Relaxed point defects in Ni19Ge12 (C2)

Each is one defect in a periodic cell, named by the atoms that it adds and removes. Nearby atoms may have rearranged, and its site needn't be the most stable one. Unless it was free, the lattice is the bulk crystal's, which may come from another functional.

One Ni vacancy (Ge36Ni56), relaxed in r2SCAN:
92
Lattice="-0.0074 0 9.9802 5.7652 -9.9665 0.0028 0 19.9331 0" pbc="T T T"
Ni 5.764 -9.958 0.021
Ge 2.018 -1.181 0.039
Ge 0.016 2.322 0.028
Ni 5.76 3.339 0.008
Ge 2.031 5.48 0.045
Ge 5.758 5.662 0.003
Ni 0.007 6.645 0.012
Ge 0.001 8.976 0.003
Ge 2.014 12.127 0.045
Ni 5.678 -5.635 1.25
Ni 3.789 -2.33 1.231
Ni 5.62 1.098 1.227
Ni 1.988 1.181 1.239
Ni 3.757 4.281 1.248
Ni 5.631 7.75 1.235
Ni 2.057 7.815 1.241
Ni 3.844 11.069 1.245
Ni 2.072 14.425 1.254
Ni 5.762 -1.116 2.423
Ni 5.76 5.518 2.408
Ge 3.94 -6.626 2.498
Ge 2.105 -3.46 2.511
Ge 5.591 -3.455 2.469
Ni 1.908 -1.142 2.465
Ge 3.809 0.183 2.512
Ge 1.873 3.181 2.484
Ge 5.579 3.194 2.479
Ni 1.918 5.501 2.478
Ge 3.829 6.823 2.524
Ge 2.126 9.843 2.505
Ge 5.667 10.011 2.46
Ni 1.916 12.147 2.487
Ni 5.713 -5.508 3.735
Ni 3.934 -2.304 3.738
Ni 1.775 1.089 3.719
Ni 5.702 1.143 3.737
Ni 3.924 4.36 3.735
Ni 1.845 7.725 3.737
Ni 5.705 7.807 3.723
Ni 3.979 11.007 3.736
Ni 1.849 14.369 3.731
Ni 1.944 3.317 4.947
Ge 5.758 -7.917 5.024
Ge 4.029 -4.349 5.012
Ni 1.951 -3.324 4.983
Ge 5.76 -1.272 4.993
Ge 1.716 -1.017 4.961
Ni 3.798 -0.006 4.987
Ge 4.029 2.305 5.005
Ge 5.76 5.368 4.99
Ge 1.727 5.627 4.974
Ni 3.807 6.649 5.004
Ge 4.039 8.955 5.006
Ni 1.951 9.964 4.976
Ge 1.713 12.27 4.971
Ni 3.804 13.276 4.965
Ni 3.907 -2.245 6.25
Ni 1.845 1.03 6.242
Ni 3.882 4.405 6.243
Ni 0.05 4.466 6.244
Ni 0.042 11.108 6.249
Ni 1.845 14.31 6.242
Ni 0.051 17.756 6.243
Ni 1.831 7.672 6.25
Ni 3.882 11.054 6.25
Ni 3.851 -4.468 7.515
Ge 1.936 -3.154 7.465
Ge 0.178 -0.125 7.506
Ge 3.667 -0.128 7.462
Ni 3.849 2.184 7.514
Ge 1.929 3.484 7.465
Ge 0.174 6.515 7.518
Ge 3.663 6.517 7.476
Ni 3.854 8.827 7.506
Ge 1.932 10.129 7.463
Ge 0.174 13.164 7.513
Ge 3.666 13.157 7.477
Ni -0.003 2.189 7.568
Ni -0.001 8.838 7.565
Ni -0.001 15.484 7.555
Ni 3.714 -2.164 8.744
Ni 1.984 0.978 8.757
Ni 0.133 4.416 8.765
Ni 3.712 4.479 8.75
Ni 1.977 7.643 8.755
Ni 0.139 11.063 8.758
Ni 3.696 11.112 8.754
Ni 1.974 14.293 8.76
Ni 0.131 17.711 8.758
Ge 3.753 -4.506 9.958
Ge 3.733 2.145 9.953
Ge 3.741 8.81 9.95

One Ge vacancy (Ge35Ni57), relaxed in r2SCAN:
92
Lattice="-0.0074 0 9.9802 5.7652 -9.9665 0.0028 0 19.9331 0" pbc="T T T"
Ge 5.757 -7.652 0.015
Ge 2.01 -1.155 0.033
Ge 5.761 -0.999 0.01
Ge 2.002 5.453 0.04
Ge 2.024 12.101 0.033
Ge 0.008 15.631 0.004
Ni 5.616 -5.544 1.23
Ni 3.788 -2.33 1.229
Ni 5.613 1.097 1.229
Ni 2.028 1.152 1.236
Ni 3.772 4.294 1.237
Ni 2.034 7.79 1.248
Ni 5.622 7.77 1.233
Ni 3.795 10.946 1.235
Ni 2.053 14.43 1.237
Ni 5.755 -7.767 2.439
Ni 5.755 -1.126 2.424
Ni 5.757 5.528 2.408
Ge 2.105 -3.461 2.509
Ge 5.591 -3.464 2.477
Ni 1.907 -1.155 2.47
Ge 3.816 0.171 2.521
Ge 5.586 3.201 2.47
Ni 1.919 5.494 2.478
Ge 3.823 6.821 2.53
Ge 2.101 9.829 2.525
Ge 5.598 9.876 2.534
Ni 1.902 12.143 2.46
Ge 3.831 -6.498 2.562
Ge 2.073 3.186 2.561
Ni 3.937 -2.307 3.734
Ni 1.889 1.078 3.742
Ni 5.716 1.146 3.74
Ni 3.941 4.362 3.749
Ni 1.831 7.705 3.739
Ni 5.704 7.789 3.744
Ni 3.876 11.016 3.743
Ni 1.836 14.369 3.737
Ni 5.724 -5.535 3.76
Ge 4.03 -4.351 5.016
Ni 1.958 -3.293 4.973
Ge 1.685 -0.974 4.987
Ni 3.814 -0.024 4.996
Ni -0.003 2.027 5.017
Ge 4.049 2.299 5.03
Ni 1.982 3.31 5.005
Ge 1.733 5.609 4.994
Ni 3.8 6.669 5.012
Ge -0.003 8.674 5.002
Ge 4.077 8.995 5.033
Ni 1.948 9.939 4.992
Ge 1.722 12.263 4.993
Ni 3.783 13.282 5.016
Ge -0.003 15.363 5.007
Ni 0.035 4.391 6.238
Ni 1.838 14.349 6.244
Ni 3.916 -2.251 6.253
Ni 1.886 1.057 6.255
Ni 3.904 4.414 6.259
Ni 1.833 7.663 6.26
Ni 0.047 11.085 6.253
Ni 3.872 11.063 6.261
Ni 0.055 17.775 6.269
Ge 0.073 0.152 7.413
Ge 1.804 3.301 7.445
Ge 3.938 -6.794 7.452
Ni 3.846 -4.467 7.51
Ge 1.93 -3.148 7.459
Ge 3.648 -0.121 7.487
Ni 3.869 2.196 7.53
Ge 0.187 6.476 7.503
Ge 3.668 6.515 7.485
Ni 3.88 8.832 7.548
Ge 1.952 10.134 7.487
Ge 0.211 13.145 7.498
Ni 0 8.825 7.569
Ni 0.002 15.468 7.583
Ni 3.697 -2.154 8.747
Ni 1.907 1.106 8.74
Ni 0.1 4.315 8.741
Ni 3.675 4.461 8.738
Ni 2.024 14.219 8.732
Ni 1.975 7.631 8.762
Ni 0.143 11.048 8.765
Ni 3.782 11.172 8.75
Ni 0.13 17.698 8.754
Ge 3.726 -4.496 9.941
Ni 5.748 9.963 9.92
Ni 5.748 -3.33 9.966
Ge 3.735 2.149 9.958
Ge 3.731 8.787 9.963
Ni -0.007 13.308 9.967
